Relaxed structures: amorphous Zn63Ga26Sn11 oxide

A learned potential made each cell by melting and quenching, and DFT then relaxed it at 0 K.

A cell of the glass, with its volume free (Ga12O57Sn5Zn29), relaxed in r2SCAN+rVV10:
103
Lattice="10.7312 0 0 0 10.7312 0 0 0 10.7312" pbc="T T T"
O 0.388 4.146 0.025
O 5.471 9.951 0.048
Ga 3.891 0.059 0.144
O 8.333 3.525 0.051
O 4.205 7.152 0.137
O 2.404 9.723 0.261
Zn 8.166 5.405 0.472
O 1.081 1.691 0.653
Zn 5.043 5.176 0.696
O 5.768 2.996 0.78
O 8.247 0.518 0.911
O 3.246 4.256 0.926
O 10.516 9.284 0.986
Zn 9.196 7.924 1.109
Zn 2.843 8.004 1.163
O 1.391 6.665 1.267
Sn 7.607 2.369 1.498
O 7.318 8.237 1.475
Zn 6.656 10.121 1.62
Zn 1.548 0.001 1.694
O 9.279 6.087 1.889
O 3.67 0.622 1.97
Ga 2.088 5.159 2.086
Zn 0.115 2.572 2.167
Zn 9.591 10.492 2.201
Zn 4.721 2.261 2.262
O 5.773 5.581 2.504
O 6.445 1.332 2.792
O 8.994 2.778 2.86
O 2.69 8.857 2.941
O 0.398 0.727 3.001
O 0.905 4.136 2.951
Zn 6.528 7.492 3.091
Ga 4.047 10.083 3.326
O 5.767 9.467 3.377
O 2.884 6.037 3.563
O 3.95 3.258 3.723
Ga 9.526 6.101 3.684
O 8.76 10.031 3.874
Sn 4.684 5.213 4.09
O 0.059 7.502 4.102
Ga 1.918 7.612 4.072
Zn 7.088 0.17 4.279
O 8.148 7.235 4.401
Zn 8.864 2.874 4.756
O 3.679 0.297 4.858
Zn 0.335 0.71 4.87
Zn 0.995 4.254 4.851
O 5.479 6.941 4.866
Ga 3.209 2.082 4.987
O 9.783 4.789 4.963
Ga 9.511 8.743 4.964
O 1.43 2.377 5.297
O 2.51 7.941 5.773
O 6.51 0.958 5.922
O 4.955 4.507 5.887
O 0.231 9.697 5.894
O 9.708 1.542 6.001
Ga 7.008 7.584 5.956
Zn 5.024 10.473 6.238
O 7.702 3.357 6.26
Zn 5.869 2.804 6.389
O 1.997 5.059 6.358
Zn 4.261 7.548 6.408
O 8.444 8.758 6.517
O 3.856 2.321 6.744
Zn 8.748 4.892 6.694
O 5.741 8.72 6.754
Ga 1.199 8.491 6.947
Zn 0.467 2.553 7.177
O 10.565 7.139 7.224
Zn 8.015 1.599 7.257
Sn 3.645 4.376 7.437
O 7.625 6.348 7.372
Zn 10.344 0.124 7.506
Ga 0.771 5.573 7.672
O 10.248 4.216 7.818
O 1.351 0.936 7.87
O 4.273 6.28 7.935
O 4.223 10.451 8.022
Ga 3.116 1.141 8.085
Sn 8.877 7.859 8.334
O 5.387 3.791 8.392
O 2.236 3.433 8.533
Zn 6.162 5.609 8.502
O 1.931 8.699 8.575
O 9.494 1.576 8.677
Zn 5.982 9.928 8.691
O 6.867 0.99 8.842
O 9.833 9.579 8.897
O 1.638 6.031 9.211
Zn 3.15 7.316 9.228
O 7.292 8.612 9.283
Zn 5.774 2.365 9.642
Zn 9.796 3.205 9.596
Zn 8.516 0.199 9.742
O 3.662 1.66 9.912
O 9.496 6.739 10.017
Zn 0.74 9.405 9.974
O 6.523 5.871 10.363
Sn 2.131 3.06 10.468
Ga 0.397 6 10.583
Zn 6.091 7.84 10.679

A cell of the glass, with its volume free (Ga12O56Sn5Zn28), relaxed in r2SCAN+rVV10:
101
Lattice="10.6439 0 0 0 10.6439 0 0 0 10.6439" pbc="T T T"
Zn 5.573 4.785 0.125
O 7.955 8.773 0.127
Sn 2.254 4.985 0.254
O 7.017 0.78 0.429
Zn 2.824 2.14 0.824
O 5.004 8.963 1.014
Zn 10.489 2.446 1.083
O 5.833 3.16 1.231
O 5.785 6.391 1.198
O 1.921 9.057 1.188
Ga 0.78 10.461 1.403
O 8.227 4.755 1.497
O 10.022 7.339 1.459
O 0.799 4.41 1.66
Zn 7.695 2.82 1.91
O 3.343 3.777 1.918
O 2.651 6.328 1.883
Zn 6.111 10.295 1.858
O 1.512 1.43 1.995
Zn 4.312 7.422 2.054
Zn 9.873 5.451 2.234
Zn 1.217 7.668 2.4
Zn 8.87 8.637 2.423
Zn 7.083 5.954 2.521
O 9.349 2.16 2.644
O 10.34 9.941 2.812
Ga 5.022 3.425 2.959
Ga 2.069 4.799 3.084
O 7.524 9.872 3.081
O 4.906 0.104 3.53
O 8.063 7.174 3.649
Zn 2.389 1.742 3.667
O 6.719 2.674 3.728
Zn 9.002 0.542 3.778
O 5.792 5.019 3.795
O 0.412 6.326 3.819
O 4.955 7.828 4.044
O 2.209 8.369 4.113
Zn 10.2 3.141 4.237
O 4.029 2.631 4.345
O 1.486 3.465 4.332
O 9.011 4.696 4.355
Zn 6.844 8.585 4.387
Zn 0.621 9.594 4.549
Zn 6.266 0.99 4.605
Sn 3.741 9.562 4.604
O 3.055 5.433 4.654
O 2.094 0.244 4.876
Ga 7.355 4.093 4.893
Ga 9.455 6.718 4.868
Zn 1.747 6.798 5.245
O 9.806 8.632 5.247
O 10.302 1.455 5.268
Sn 4.9 6.1 5.323
O 7.842 0.416 5.486
Ga 3.007 3.605 5.63
O 6.674 5.454 6.218
O 6.926 8.403 6.323
Ga 1.114 1.157 6.425
O 7.443 2.996 6.463
Zn 8.567 9.471 6.466
O 4.175 9.846 6.519
O 4.356 4.465 6.641
Zn 8.815 1.635 6.719
O 9.257 6.467 6.691
O 4.261 7.288 6.764
O 2.425 2.375 6.902
O 1.499 7.299 7.016
Zn 2.529 8.929 7.397
Ga 5.49 8.785 7.462
O 1.233 10.322 7.545
Sn 6.054 3.88 7.589
O 0.528 4.512 7.594
Zn 7.569 6.703 7.615
O 10.438 1.7 7.901
Sn 0.106 6.367 8.06
O 8.692 10.373 8.268
O 5.218 2.393 8.527
Zn 3.311 2.144 8.589
Zn 4.109 6.616 8.592
O 6.056 7.318 8.692
Ga 0.341 3.204 8.821
Ga 10.515 10.538 8.834
O 5.834 10 8.871
O 3.346 8.429 9.113
O 6.816 4.631 9.238
O 9.045 6.372 9.281
O 0.017 8.61 9.262
Ga 7.476 10.266 9.68
O 3.925 5.223 9.847
O 1.964 3.172 9.884
O 1.192 6.303 9.855
Zn 4.207 9.852 10.111
O 9.771 3.323 10.177
Zn 8.496 4.702 10.187
Zn 1.753 8.172 10.15
O 3.755 1.059 10.253
Zn 5.623 1.86 10.323
Ga 9.467 7.781 10.399
O 10.62 0.541 10.572
Zn 6.224 7.778 10.551

A cell of the glass, with its volume free (Ga12O57Sn5Zn29), relaxed in r2SCAN+rVV10:
103
Lattice="10.747 0 0 0 10.747 0 0 0 10.747" pbc="T T T"
Zn 9.252 6.723 0.12
O 7.563 7.937 0.415
O 8.704 4.817 0.543
O 10.609 10.531 0.716
O 4.805 7.522 0.787
Zn 6.442 6.365 0.87
Ga 0.599 8.817 0.861
O 7.634 0.105 1.117
Ga 2.241 2.081 1.177
O 0.803 3.185 1.247
Zn 6.391 9.241 1.316
O 3.766 3.195 1.357
O 4.922 10.576 1.415
O 10.269 7.407 1.622
Zn 6.263 1.49 1.655
O 2.171 5.92 1.72
O 2.228 8.87 1.729
Ga 3.32 7.396 1.88
Ga 9.272 0.256 1.97
O 6.758 3.516 2.287
Ga 8.211 4.619 2.302
Zn 3.257 10.317 2.437
Zn 3.13 4.488 2.73
O 7.303 6.304 2.682
O 2.155 1.127 2.794
Zn 0.386 6.129 2.844
Zn 8.719 7.992 2.875
O 9.347 1.762 3.025
Zn 0.14 2.872 3.049
O 9.802 4.588 3.245
O 9.557 9.693 3.202
O 6.548 8.865 3.278
O 6.234 1.347 3.616
O 4.083 7.628 3.556
Ga 5.873 7.075 3.712
O 4.837 5.111 3.778
O 1.829 3.427 4.042
Sn 5.92 3.364 4.1
O 3.808 10.494 4.347
O 9.503 7.012 4.405
Sn 5.932 10.339 4.54
O 1.271 6.13 4.586
Sn 2.599 1.491 4.735
Zn 8.45 1.506 4.704
Zn 10.526 10.154 4.788
O 4.292 2.681 4.991
Zn 9.007 4.989 4.976
Zn 3.111 8.647 4.984
O 1.27 8.945 4.969
O 7.66 3.426 5.099
O 0.611 1.145 5.276
O 7.703 10.591 5.406
Ga 1.397 4.546 5.471
O 6.396 7.202 5.483
Ga 0.25 7.518 5.487
Zn 4.257 5.759 5.561
Zn 8.215 7.777 5.761
O 3.562 7.37 6.402
O 9.695 8.868 6.383
O 5.271 9.802 6.352
O 10.685 3.936 6.497
O 2.842 4.681 6.583
O 8.538 5.914 6.57
O 2.719 1.793 6.75
O 5.523 4.619 6.655
O 9.037 1.606 6.76
Ga 0.083 2.028 6.86
Zn 5.29 8.006 6.96
Zn 7.553 2.845 7.081
Sn 4.2 3.171 7.092
O 0.527 6.739 7.236
Zn 8.616 10.435 7.189
O 5.844 1.914 7.301
Zn 6.856 5.637 7.601
Zn 2.423 6.408 7.671
Ga 5.493 0.173 7.794
Sn 9.839 5.373 8.001
O 8.119 4.174 8.406
Zn 10.538 8.336 8.431
O 0.662 1.555 8.541
O 6.145 7.256 8.487
Zn 2.581 1.284 8.741
O 7.015 10.289 8.669
O 3.97 10.553 8.704
O 9.604 9.98 8.866
O 3.72 2.995 9.038
O 9.047 7.031 8.983
Zn 7.587 8.445 9.256
O 3.078 5.985 9.359
O 0.218 4.891 9.553
Zn 4.74 6.688 9.701
Ga 10.397 0.612 9.773
Zn 7.549 0.824 10.022
O 0.893 7.938 10.027
O 9.153 1.937 10.245
Zn 7.454 3.751 10.174
O 5.784 4.984 10.403
O 6.191 2.249 10.544
Ga 4.704 3.46 10.511
Zn 1.536 6.078 10.458
Zn 4.055 10.547 10.535
O 2.376 0.802 10.667
Zn 10.241 3.498 10.658

A cell of the glass, with its volume free (Ga12O57Sn5Zn29), relaxed in r2SCAN+rVV10:
103
Lattice="10.6547 0 0 0 10.6547 0 0 0 10.6547" pbc="T T T"
Zn 7.108 0.7 0.196
Sn 8.011 8.174 0.24
O 7.447 6.276 0.255
O 1.249 10.132 0.347
Sn 10.178 0.574 0.444
O 5.262 0.88 0.548
O 1.331 4.648 0.498
Ga 4.82 9.746 0.487
O 6.427 3.861 0.641
Zn 0.241 6.319 0.704
O 0.639 2.215 0.758
O 8.504 1.828 0.932
Zn 4.631 2.679 1.143
Ga 8.282 3.745 1.093
Ga 5.877 5.729 1.087
O 6.35 8.952 1.243
O 4.106 6.011 1.596
Zn 2.38 0.419 1.722
Zn 2.806 7.549 1.689
O 9.4 5.112 1.822
O 3.586 9.42 1.815
Ga 1.58 3.394 1.986
O 2.983 2.201 2.126
O 8.616 8.173 2.227
O 0.714 7.405 2.256
O 10.015 0.216 2.516
Zn 0.04 9.109 2.829
Zn 8.338 1.247 2.896
O 6.739 5.747 2.88
O 5.007 3.635 3.032
Ga 8.495 6.452 2.989
O 8.126 3.177 3.104
Ga 6.972 8.945 3.152
O 1.94 4.895 3.395
Zn 3.913 5.363 3.376
O 0.545 2.718 3.498
O 1.783 10.251 3.471
Zn 9.823 4.044 3.589
O 2.892 7.502 3.75
Ga 6.634 4.001 3.896
O 7.409 10.597 3.875
Sn 3.583 9.407 4.012
Zn 0.529 0.881 4.138
Sn 1.07 6.672 4.117
O 5.384 8.543 4.058
O 9.812 5.911 4.267
Zn 4.296 2.512 4.4
O 7.739 7.691 4.532
O 4.234 0.599 4.573
Zn 1.689 3.61 4.892
O 0.147 8.442 4.862
Zn 6.04 6.827 4.993
Zn 6.143 0.559 5.213
O 6.24 2.586 5.246
O 4.599 5.51 5.163
O 7.295 5.011 5.415
Zn 8.995 8.594 5.55
O 0.173 4.203 5.895
O 3.035 2.849 5.956
O 0.647 0.956 6.126
Zn 9.102 5.255 6.109
O 1.821 6.62 6.076
O 3.072 9.452 6.076
Zn 2.78 0.797 6.214
Zn 1.407 8.586 6.359
Ga 3.621 6.186 6.528
Ga 6.808 3.717 6.719
Zn 10.448 2.583 6.856
O 5.905 10.35 6.941
O 8.553 3.088 7.108
O 4.939 7.362 7.159
O 9.172 9.392 7.261
Zn 0.968 5.282 7.423
Zn 4.413 9.243 7.539
Zn 10.65 0.017 7.749
O 9.875 6.141 7.665
O 5.353 3.178 7.813
O 2.959 5.189 7.943
O 3.399 1.162 8.072
Sn 3.217 3.162 8.104
Zn 7.478 9.942 8.054
Zn 5.346 1.176 8.184
O 7.024 5.259 8.162
O 1.068 9.033 8.244
O 1.119 3.363 8.334
Zn 10.029 7.954 8.363
Ga 6.023 6.813 8.586
O 7.108 1.033 8.934
Zn 8.506 2.32 8.872
O 7.042 8.293 9.045
O 10.178 1.258 9.136
Zn 8.66 5.618 9.248
Zn 5.725 4.147 9.474
O 3.942 9.282 9.531
Ga 2.101 8.941 9.816
O 5.024 6.021 9.896
Ga 0.405 3.39 10.024
O 9.221 3.871 9.983
O 3.778 3.53 10.055
O 9.704 7.284 10.131
Zn 3.14 5.505 10.324
O 2.066 7.226 10.497
O 8.658 10.025 10.565

A cell of the glass, with its volume free (Ga12O57Sn5Zn29), relaxed in r2SCAN+rVV10:
103
Lattice="10.82 0 0 0 10.82 0 0 0 10.82" pbc="T T T"
Zn 0.291 9.835 0.023
O 7.113 4.182 0.171
Zn 7.869 7.54 0.23
O 5.344 2.063 0.568
Zn 5.311 0.138 0.81
Zn 2.291 7.377 0.848
Zn 5.642 5.24 0.894
O 6.029 7.182 0.91
O 1.075 5.873 1.022
Ga 10.108 6.187 1.045
O 2.52 2.875 1.167
O 1.62 9.131 1.185
Ga 8.445 3.414 1.325
Zn 8.209 0.352 1.442
O 9.928 10.319 1.61
O 9.278 7.709 1.681
Zn 0.094 1.276 1.773
Zn 1.424 4.223 1.89
O 6.734 10.141 1.977
O 9.139 4.992 2.091
O 3.969 10.598 2.16
Zn 3.327 1.621 2.34
O 9.056 1.936 2.317
O 3.137 7.565 2.627
O 4.71 4.903 2.698
Zn 7.034 8.435 2.85
Ga 9.972 8.986 2.857
Sn 2.497 9.526 2.937
O 1.511 1.061 3.034
O 7.164 3.552 3.131
O 0.428 3.727 3.464
Ga 7.901 5.22 3.476
O 6.75 6.618 3.535
Sn 4.729 6.789 3.481
O 4.857 1.769 3.57
Zn 5.642 10.757 3.558
Ga 5.336 3.53 3.878
O 0.69 9.087 3.85
O 5.245 8.772 4.021
Zn 8.194 2.082 4.11
O 8.587 8.744 4.067
Ga 1.387 2.446 4.36
O 3.067 3.202 4.714
O 2.841 10.273 4.817
O 7.022 0.699 4.873
Zn 3.628 1.232 5.095
Zn 10.311 4.365 5.068
O 8.763 5.469 5.087
O 4.121 6.401 5.353
Zn 8.643 7.355 5.437
Ga 0.937 10.245 5.36
O 5.964 3.888 5.602
Zn 7.899 9.94 5.575
O 0.917 1.312 5.747
O 9.047 2.733 5.797
Zn 2.803 4.834 5.807
O 9.761 10.531 5.795
Zn 4.93 8.537 5.92
O 0.987 4.348 6.245
O 6.901 8.315 6.255
Zn 5.451 5.568 6.533
Zn 6.492 1.519 6.583
Ga 10.014 1.354 6.679
O 4.399 1.384 6.783
Zn 7.868 4.184 6.813
O 0.984 9.093 6.77
O 9.243 7.709 7.313
O 3.857 4.824 7.54
O 3.999 8.867 7.529
Zn 4.666 3.09 7.738
Zn 10.09 9.463 7.689
O 6.296 10.722 7.675
O 6.891 5.793 7.765
Ga 0.374 4.005 7.95
Ga 7.449 7.538 7.86
O 9.536 4.821 7.956
O 6.674 2.873 8.074
O 1.529 6.611 8.096
O 0.031 2.184 8.194
O 9.214 0.303 8.29
Sn 2.097 8.592 8.333
Sn 4.357 10.806 8.3
Zn 10.389 6.747 8.603
O 2.413 10.542 8.823
Zn 7.456 10.384 9.131
O 3.647 2.017 9.169
Sn 2.879 5.53 9.152
Zn 1.706 1.541 9.253
O 1.579 4.056 9.342
O 0.268 8.645 9.357
O 7.209 8.434 9.45
Zn 8.456 4.659 9.572
Ga 9.663 1.573 9.694
O 3.29 7.426 9.923
Zn 6.649 2.46 9.978
O 5.047 10.043 10.026
O 9.256 6.348 10.222
Zn 5.147 8.172 10.314
O 7.925 0.971 10.433
O 4.211 4.753 10.443
O 0.371 0.985 10.631
O 9.491 3.229 10.564
Ga 3.86 2.958 10.754

A cell of the glass, with its volume free (Ga12O57Sn5Zn29), relaxed in r2SCAN+rVV10:
103
Lattice="10.8428 0 0 0 10.8428 0 0 0 10.8428" pbc="T T T"
O 9.664 2.657 0.109
Zn 9.186 6.925 0.333
Ga 6.082 8.825 0.307
Zn 4.786 1.318 0.479
Ga 3.135 4.542 0.57
O 2.905 1.085 0.747
Sn 7.629 2.864 0.673
O 7.21 7.238 0.746
Zn 3.538 7.663 0.652
Zn 0.197 3.809 0.821
O 5.817 10.564 1.013
O 10.349 8.214 1.245
O 10.539 5.554 1.338
Ga 0.677 9.66 1.265
Zn 10.1 1.113 1.402
O 2.673 6.13 1.386
O 2.319 8.937 1.503
O 5.845 2.554 1.636
Zn 0.999 6.948 1.907
O 8.205 1.069 2.032
O 5.001 8.254 1.955
O 3.068 3.615 2.141
Ga 2.383 1.922 2.28
O 0.562 2.454 2.373
Ga 6.897 10.65 2.501
O 8.019 3.742 2.572
O 5.539 5.363 2.641
Zn 9.356 5.088 2.678
Sn 6.549 7.116 2.734
O 7.663 8.972 2.797
Zn 3.711 9.64 2.811
O 10.695 10.493 2.761
Zn 9.549 8.419 3.145
Ga 6.09 3.672 3.219
O 3.198 0.701 3.409
Zn 3.645 4.975 3.385
Zn 8.512 2.126 3.642
O 8.458 6.592 3.579
O 0.494 7.627 3.773
O 5.893 10.589 4.103
Zn 4.884 1.442 4.265
Zn 0.335 2.994 4.291
O 4.529 3.401 4.356
O 6.829 2.356 4.54
O 10.306 4.766 4.494
O 6.045 7.403 4.647
O 3.175 8.95 4.591
Ga 10.281 10.802 4.557
Zn 0.949 5.966 4.829
O 9.812 1.697 4.922
O 2.876 5.812 4.919
Zn 7.205 8.994 4.88
Zn 4.186 7.426 5.058
Ga 1.44 8.62 5.068
O 9.087 9.554 5.137
Zn 2.471 0.566 5.247
Ga 8.776 5.715 5.235
O 1.631 2.412 5.569
O 7.188 4.832 5.601
O 0.925 10.325 5.561
Zn 3.455 3.2 6.025
O 4.074 1.166 6.191
Zn 5.565 10.569 6.252
O 1.222 7.324 6.408
Sn 7.026 2.807 6.486
Ga 5.975 5.575 6.833
O 9.309 6.309 6.815
O 6.976 9.059 6.82
O 4.582 6.822 6.953
O 6.897 0.926 7.098
Zn 0.493 1.785 7.053
O 5.414 3.808 7.177
Zn 2.784 6.085 7.167
Zn 8.713 10.008 7.159
O 4.401 9.608 7.584
O 2.868 4.067 7.699
O 8.299 3.483 7.823
O 9.716 0.796 7.911
Sn 10.679 7.132 7.967
Zn 3.571 0.421 8.069
Sn 5.711 8.238 8.219
O 10.15 8.991 8.174
O 1.713 0.767 8.392
O 10.829 3.174 8.357
O 6.687 6.361 8.382
Zn 8.332 5.194 8.741
O 1.459 6.116 8.679
Zn 4.462 3.366 8.839
Ga 1.345 4.271 8.763
Zn 0.145 10.477 8.934
Zn 6.451 0.496 9.012
Ga 9.212 2.276 8.987
O 4.697 1.491 9.328
O 9.678 6.308 9.478
O 6.743 9.464 9.501
O 7.63 1.674 9.907
O 4.877 7.687 10.093
Zn 1.785 1.503 10.158
O 4.51 4.656 10.258
Zn 6.047 5.843 10.407
O 1.765 3.602 10.469
O 7.547 4.608 10.561
O 0.305 0.117 10.841
